Relaxed surfaces of Ba2Si (Pnma)

Miller indices refer to the conventional cell with roughly a = 8.4 Å, b = 5.4 Å, c = 9.9 Å. A slab's termination, or an adsorbate's site, needn't be the most stable one. Unless it was free, the lattice is the bulk crystal's, which may come from another functional.

A (001) slab with O added as an adsorbate (Ba8OSi4), relaxed in RPBE with the first 7 atoms held:
13
Lattice="5.4893 0 0 0 8.6226 0 0 0 24.3746" pbc="T T F"
Ba 4.117 0.42 6.629
Ba 1.372 5.325 7.27
Si 1.372 2.073 7.672
Si 4.117 6.505 9.084
Ba 4.117 3.087 9.402
Ba 1.372 8.452 10.023
Ba 1.372 4.141 11.852
Ba 4.118 7.359 12.546
Si 4.118 2.064 12.673
Si 1.369 6.068 14.396
Ba 1.374 1.512 14.584
O 1.372 4.245 14.643
Ba 4.116 4.517 15.22
